Relaxed structures from a DFT study of these cases:
- Ge on V's site in VSi2 (P6222)
- Ge on Si's site in VSi2 (P6222)

They can include metastable forms and reference structures, such as a clean host or a free molecule. Learned potentials proposed many of the starting structures, and made any amorphous part.

A periodic cell (GeSi162V80), relaxed in r2SCAN:
243
Lattice="13.5865 0 0 -6.7932 11.7662 0 0 0 18.989" pbc="T T T"
Si 1.272 0.601 1.033
Si 10.141 3.263 1.026
Si 5.647 0.645 1.056
Si 10.112 0.609 1.055
V 3.432 1.978 1.057
V 7.915 1.952 1.057
Ge -0.81 2.147 1.055
Si 5.706 3.283 1.057
Si 1.375 3.409 1.055
Si 3.462 4.613 1.055
Si 7.904 4.561 1.052
Si -1.108 4.723 1.076
V -3.378 5.859 1.057
V 1.164 5.905 1.052
V 5.681 5.895 1.055
Si -1.092 7.241 1.051
Si 3.431 7.222 1.053
Si 7.953 7.207 1.055
Si -3.419 8.485 1.055
Si 1.118 8.49 1.054
Si 5.637 8.487 1.057
V -5.673 9.833 1.053
V -1.128 9.808 1.055
V 3.383 9.8 1.053
Si -3.333 11.122 1.059
Si 1.154 11.125 1.055
Si 5.632 11.073 1.084
V 0.024 3.888 3.147
V 2.263 0.004 3.173
Si 4.54 1.275 3.173
Si 9.053 1.264 3.176
Si 2.287 2.63 3.187
Si 6.799 2.638 3.172
Si 11.307 2.564 3.232
V 4.548 3.924 3.174
V 9.078 3.899 3.157
Si -2.253 5.168 3.177
Si 2.283 5.195 3.166
Si 6.804 5.195 3.17
Si 0.005 6.563 3.167
Si 4.539 6.569 3.169
Si 9.064 6.561 3.164
V -2.262 7.839 3.164
V 2.267 7.84 3.165
V 6.799 7.84 3.166
Si -4.527 9.12 3.165
Si 0.001 9.116 3.168
Si 4.528 9.121 3.172
Si -2.26 10.484 3.176
Si 2.259 10.483 3.169
Si 6.786 10.484 3.172
V -0.006 11.757 3.17
V 4.51 11.758 3.204
Si 0.011 1.257 3.277
Si 3.425 0.639 5.284
Si 7.941 0.633 5.284
Si 12.453 0.628 5.325
V 1.145 1.962 5.305
V 5.665 1.959 5.282
V 10.176 1.951 5.31
Si -1.146 3.279 5.292
Si 3.385 3.287 5.284
Si 7.906 3.278 5.28
Si 10.217 4.546 5.282
Si 1.163 4.555 5.274
Si 5.697 4.56 5.28
V -1.131 5.875 5.274
V 3.401 5.882 5.277
V 7.934 5.878 5.275
Si -3.418 7.2 5.274
Si 1.109 7.2 5.277
Si 5.641 7.205 5.276
Si -1.108 8.477 5.275
Si 3.422 8.478 5.28
Si 7.955 8.479 5.276
V -3.399 9.805 5.277
V 1.128 9.799 5.279
V 5.662 9.804 5.284
Si -5.687 11.129 5.287
Si -1.159 11.124 5.283
Si 3.357 11.118 5.289
Si 1.107 0.635 7.396
Si 5.633 0.637 7.39
Si 10.159 0.63 7.399
V -1.132 1.96 7.404
V 3.399 1.96 7.392
V 7.924 1.958 7.393
Si 1.164 3.287 7.394
Si 5.69 3.282 7.388
Si 10.218 3.283 7.396
Si -1.156 4.56 7.389
Si 3.373 4.561 7.389
Si 7.901 4.559 7.386
V -3.395 5.881 7.384
V 1.134 5.88 7.386
V 5.663 5.882 7.387
Si -1.107 7.201 7.384
Si 3.423 7.202 7.387
Si 7.952 7.201 7.386
Si -3.422 8.48 7.385
Si 1.105 8.478 7.386
Si 5.636 8.477 7.388
V -1.133 9.8 7.386
V 3.396 9.799 7.391
V 7.926 9.8 7.388
Si -3.371 11.124 7.388
Si 1.155 11.122 7.389
Si 5.687 11.116 7.402
Si 0.003 1.275 9.5
Si 4.529 1.276 9.498
Si 9.055 1.276 9.498
Si 2.266 2.643 9.498
Si 6.792 2.644 9.497
Si 11.32 2.645 9.499
V 0 3.922 9.496
V 4.53 3.921 9.496
V 9.057 3.921 9.496
Si -2.264 5.201 9.494
Si 2.266 5.199 9.495
Si 6.794 5.199 9.495
Si 0.001 6.567 9.493
Si 4.53 6.565 9.495
Si 9.059 6.566 9.494
V -2.264 7.843 9.495
V 2.265 7.843 9.494
V 6.795 7.842 9.496
Si -4.527 9.119 9.495
Si -0.001 9.12 9.495
Si 4.53 9.118 9.496
Si -2.264 10.487 9.496
Si 2.263 10.486 9.496
Si 6.797 10.484 9.501
V -4.527 11.764 9.498
V -0.001 11.765 9.496
V 4.529 11.764 9.498
Si 3.423 0.639 11.606
Si 7.948 0.638 11.603
Si 12.479 0.637 11.6
V 1.132 1.962 11.603
V 5.66 1.962 11.605
V 10.188 1.962 11.601
Si -1.159 3.287 11.599
Si 3.371 3.285 11.604
Si 7.897 3.286 11.603
Si 1.158 4.563 11.601
Si 5.686 4.563 11.604
Si 10.214 4.566 11.598
V -1.133 5.885 11.601
V 3.397 5.884 11.603
V 7.924 5.885 11.603
Si -3.424 7.208 11.604
Si 1.105 7.207 11.601
Si 5.635 7.207 11.604
Si -1.108 8.484 11.603
Si 3.421 8.482 11.602
Si 7.951 8.484 11.605
V -3.397 9.806 11.604
V 1.13 9.805 11.602
V 5.66 9.805 11.603
Si -5.685 11.128 11.605
Si -1.16 11.128 11.604
Si 3.368 11.125 11.601
Si 1.107 0.641 13.71
Si 5.63 0.64 13.712
Si 10.154 0.639 13.7
V -1.133 1.962 13.695
V 3.395 1.964 13.713
V 7.919 1.963 13.708
Si 1.164 3.286 13.705
Si 5.684 3.286 13.712
Si 10.206 3.289 13.697
Si -1.161 4.563 13.702
Si 3.372 4.563 13.71
Si 7.895 4.565 13.711
V 1.132 5.885 13.707
V 5.661 5.885 13.712
V 10.186 5.886 13.711
Si -1.109 7.207 13.711
Si 3.423 7.208 13.711
Si 7.948 7.208 13.713
Si -3.425 8.485 13.714
Si 1.103 8.482 13.709
Si 5.634 8.485 13.712
V -5.662 9.808 13.715
V -1.137 9.807 13.713
V 3.394 9.806 13.706
Si -3.374 11.129 13.715
Si 1.152 11.127 13.71
Si 5.687 11.13 13.703
V 2.258 0.005 15.825
V 6.785 -0.001 15.82
Si 0.003 1.29 15.807
Si 4.526 1.282 15.822
Si 9.043 1.27 15.81
Si 6.789 2.647 15.819
Si 11.299 2.626 15.774
Si 2.262 2.652 15.825
V 0.008 3.933 15.794
V 4.53 3.926 15.822
V 9.058 3.924 15.815
Si -2.263 5.199 15.812
Si 2.275 5.21 15.815
Si 6.796 5.205 15.823
Si 0.001 6.569 15.815
Si 4.533 6.575 15.819
Si 9.056 6.571 15.823
V -2.266 7.842 15.822
V 2.265 7.848 15.817
V 6.794 7.854 15.824
Si -4.531 9.129 15.825
Si -0.003 9.123 15.816
Si 4.527 9.13 15.819
Si -2.27 10.491 15.824
Si 2.254 10.483 15.815
Si 6.781 10.497 15.817
V 4.513 11.759 15.789
Si -1.17 3.303 17.822
Si 3.422 0.645 17.932
Si 7.944 0.637 17.93
Si 12.403 0.666 17.867
V 10.174 1.949 17.894
V 5.659 1.965 17.933
Si 3.376 3.301 17.933
Si 7.898 3.283 17.927
Si 1.156 4.588 17.912
Si 5.694 4.569 17.93
Si 10.208 4.557 17.927
V -1.13 5.88 17.926
V 3.408 5.898 17.925
V 7.925 5.891 17.933
Si -3.423 7.208 17.934
Si 1.109 7.216 17.926
Si 5.637 7.217 17.929
Si -1.108 8.489 17.923
Si 3.42 8.491 17.927
Si 7.949 8.491 17.934
V -3.4 9.809 17.935
V 1.121 9.805 17.928
V 5.651 9.834 17.942
Si -1.162 11.131 17.931
Si 3.356 11.13 17.923
Si -5.708 11.153 17.922
V 1.115 1.999 17.952

A periodic cell (GeSi161V81), relaxed in r2SCAN:
243
Lattice="13.5865 0 0 -6.7932 11.7662 0 0 0 18.989" pbc="T T T"
Si 5.642 0.635 1.048
V 3.41 1.956 1.036
Si 1.137 3.297 1.024
Si 1.104 0.636 1.054
Si 10.165 0.639 1.054
V -1.133 1.962 1.054
V 7.927 1.961 1.054
Si 5.689 3.283 1.054
Si 10.214 3.283 1.054
Si -1.166 4.564 1.053
Si 3.371 4.564 1.055
Si 7.9 4.561 1.054
V 1.129 5.884 1.052
V 5.662 5.883 1.055
V 10.187 5.883 1.053
Si -1.108 7.207 1.052
Si 3.423 7.206 1.054
Si 7.951 7.205 1.055
Si -3.422 8.482 1.053
Si 1.106 8.483 1.054
Si 5.635 8.483 1.055
V -5.661 9.804 1.055
V -1.131 9.804 1.053
V 3.397 9.805 1.054
Si -3.368 11.126 1.052
Si 1.16 11.127 1.054
Si 5.686 11.127 1.055
Si -0.025 1.257 3.169
Si 4.553 1.257 3.16
Si 9.058 1.276 3.165
Ge 2.264 2.633 3.165
Si 6.797 2.647 3.165
Si 11.319 2.647 3.164
V -0.015 3.933 3.163
V 4.543 3.933 3.167
V 9.058 3.922 3.165
Si -2.268 5.201 3.165
Si 2.264 5.238 3.165
Si 6.796 5.201 3.165
Si -0.005 6.57 3.164
Si 4.533 6.57 3.166
Si 9.058 6.566 3.165
V -2.265 7.844 3.164
V 2.264 7.849 3.165
V 6.793 7.844 3.165
Si -4.529 9.117 3.165
Si 0 9.122 3.165
Si 4.528 9.122 3.165
Si -2.264 10.48 3.164
Si 2.264 10.487 3.165
Si 6.793 10.48 3.165
V -4.529 11.748 3.165
V 0.003 11.762 3.164
V 4.526 11.762 3.166
Si 3.425 0.636 5.276
Si 7.951 0.639 5.275
Si 12.473 0.635 5.282
V 1.119 1.956 5.293
V 5.661 1.962 5.276
V 10.189 1.961 5.276
Si -1.16 3.283 5.275
Si 3.391 3.297 5.305
Si 7.902 3.283 5.276
Si 1.158 4.564 5.275
Si 5.695 4.564 5.276
Si 10.215 4.561 5.276
V -1.133 5.883 5.275
V 3.4 5.884 5.278
V 7.928 5.883 5.276
Si -3.422 7.205 5.275
Si 1.106 7.206 5.275
Si 5.637 7.207 5.277
Si -1.107 8.483 5.275
Si 3.423 8.483 5.275
Si 7.951 8.482 5.276
V -3.397 9.804 5.275
V 1.131 9.805 5.276
V 5.659 9.804 5.277
Si -5.69 11.126 5.278
Si -1.157 11.127 5.275
Si 3.368 11.127 5.276
Si 1.105 0.635 7.39
Si 5.635 0.638 7.385
Si 10.163 0.639 7.386
V -1.131 1.961 7.386
V 3.397 1.96 7.389
V 7.926 1.961 7.386
Si 1.158 3.285 7.388
Si 5.688 3.284 7.387
Si 10.216 3.284 7.385
Si -1.158 4.562 7.385
Si 3.371 4.568 7.396
Si 7.9 4.561 7.386
V -3.397 5.883 7.385
V 1.133 5.884 7.386
V 5.662 5.884 7.387
Si -1.107 7.206 7.385
Si 3.423 7.208 7.386
Si 7.952 7.205 7.386
Si -3.422 8.482 7.385
Si 1.106 8.483 7.385
Si 5.636 8.483 7.386
V -1.132 9.805 7.385
V 3.396 9.805 7.386
V 7.925 9.804 7.387
Si -3.371 11.126 7.385
Si 1.158 11.128 7.385
Si 5.686 11.125 7.388
V 2.265 0 9.496
V 6.793 0 9.495
V 11.322 0 9.496
Si 0 1.278 9.496
Si 4.53 1.277 9.496
Si 9.058 1.277 9.495
Si 2.264 2.644 9.496
Si 6.794 2.644 9.496
Si 11.322 2.644 9.496
V 0 3.922 9.495
V 4.529 3.922 9.497
V 9.058 3.922 9.495
Si -2.264 5.2 9.495
Si 2.262 5.201 9.499
Si 6.794 5.199 9.496
Si -0.001 6.567 9.495
Si 4.529 6.567 9.496
Si 9.058 6.566 9.495
V -2.264 7.844 9.495
V 2.264 7.844 9.495
V 6.793 7.844 9.495
Si -4.528 9.121 9.495
Si 0 9.122 9.495
Si 4.529 9.122 9.496
Si -2.264 10.488 9.495
Si 2.264 10.489 9.495
Si 6.793 10.488 9.496
Si 3.423 0.639 11.605
Si 7.951 0.639 11.605
Si 12.48 0.639 11.605
V 1.132 1.961 11.605
V 5.661 1.961 11.605
V 10.19 1.961 11.605
Si -1.158 3.283 11.605
Si 3.371 3.283 11.605
Si 7.9 3.284 11.605
Si 1.157 4.56 11.606
Si 5.687 4.561 11.605
Si 10.216 4.561 11.605
V -1.132 5.883 11.605
V 3.397 5.883 11.605
V 7.926 5.883 11.605
Si -3.422 7.205 11.604
Si 1.106 7.206 11.605
Si 5.635 7.206 11.605
Si -1.106 8.483 11.604
Si 3.422 8.483 11.605
Si 7.951 8.483 11.605
V -3.397 9.805 11.605
V 1.132 9.805 11.605
V 5.661 9.805 11.605
Si -5.687 11.128 11.605
Si -1.158 11.127 11.604
Si 3.37 11.128 11.605
Si 1.106 0.639 13.714
Si 5.635 0.639 13.714
Si 10.164 0.639 13.714
V -1.132 1.961 13.714
V 3.397 1.961 13.714
V 7.926 1.961 13.714
Si 1.158 3.283 13.714
Si 5.687 3.283 13.714
Si 10.216 3.284 13.714
Si -1.158 4.561 13.714
Si 3.372 4.56 13.713
Si 7.9 4.561 13.714
V -3.397 5.883 13.714
V 1.132 5.883 13.713
V 5.661 5.883 13.714
Si -1.107 7.206 13.714
Si 3.423 7.206 13.714
Si 7.951 7.205 13.714
Si -3.423 8.483 13.714
Si 1.106 8.483 13.714
Si 5.635 8.483 13.714
V -5.661 9.805 13.714
V -1.132 9.805 13.714
V 3.397 9.805 13.714
Si -3.371 11.128 13.714
Si 1.158 11.128 13.714
Si 5.687 11.127 13.714
V 2.264 0 15.823
V 6.794 0 15.823
V 11.322 0 15.824
Si -0.001 1.277 15.822
Si 4.529 1.278 15.822
Si 9.058 1.277 15.823
Si 2.265 2.644 15.823
Si 6.794 2.644 15.823
Si 11.321 2.644 15.823
V -0.001 3.922 15.822
V 4.529 3.922 15.823
V 9.057 3.922 15.823
Si -2.265 5.199 15.823
Si 2.267 5.201 15.82
Si 6.793 5.2 15.824
Si 0 6.567 15.823
Si 4.53 6.567 15.824
Si 9.057 6.566 15.823
V -2.265 7.844 15.823
V 2.264 7.844 15.823
V 6.793 7.844 15.824
Si -4.529 9.121 15.823
Si 0 9.122 15.823
Si 4.529 9.122 15.824
Si -2.265 10.488 15.822
Si 2.265 10.489 15.824
Si 6.793 10.488 15.824
Si 3.423 0.635 17.929
Si 7.952 0.639 17.933
Si 12.48 0.638 17.933
V 1.132 1.96 17.93
V 5.66 1.961 17.933
V 10.19 1.961 17.932
Si -1.159 3.284 17.932
Si 3.371 3.285 17.931
Si 7.899 3.284 17.933
Si 1.157 4.568 17.922
Si 5.687 4.562 17.933
Si 10.215 4.561 17.933
V -1.133 5.884 17.932
V 3.396 5.884 17.932
V 7.925 5.883 17.933
Si -3.423 7.205 17.933
Si 1.106 7.208 17.932
Si 5.635 7.206 17.934
Si -1.107 8.483 17.932
Si 3.423 8.483 17.933
Si 7.951 8.482 17.933
V -3.396 9.804 17.932
V 1.132 9.805 17.933
V 5.661 9.805 17.933
Si -5.687 11.126 17.933
Si -1.157 11.125 17.93
Si 3.371 11.128 17.933
